Relaxed structures from a DFT study of gaseous SiMe(SH); name: methyl(sulfanyl)silicon

They can include metastable forms and fragments. An ion may have rearranged or come apart. Learned potentials proposed many of the starting structures.

The neutral form of SiMe(SH) (1 C, 4 H, 1 S and 1 Si atoms, singlet), relaxed in ωB97X-D3(BJ):
7
pbc="F F F"
Si 0.604 0.71 0.699
C 0.332 -0.026 -1.029
H -0.713 -0.198 -1.297
H 0.842 -0.999 -1.044
H 0.805 0.594 -1.795
S -1.04 -0.273 1.614
H -0.83 0.192 2.852

The cation of SiMe(SH) (1 C, 4 H, 1 S and 1 Si atoms, charge +1, doublet), relaxed in ωB97X-D3(BJ):
7
pbc="F F F"
Si 0.364 0.499 0.617
C 0.314 -0.087 -1.13
H -0.733 -0.227 -1.418
H 0.838 -1.05 -1.167
H 0.808 0.615 -1.804
S -1.043 -0.203 1.918
H -0.547 0.454 2.984

The anion of SiMe(SH) (1 C, 4 H, 1 S and 1 Si atoms, charge -1, doublet), relaxed in ωB97X-D3(BJ):
7
pbc="F F F"
Si 0.56 0.973 0.573
C 0.283 -0.059 -1.058
H -0.77 -0.069 -1.365
H 0.608 -1.101 -0.946
H 0.865 0.389 -1.873
S -0.829 -0.383 1.748
H -0.717 0.25 2.922
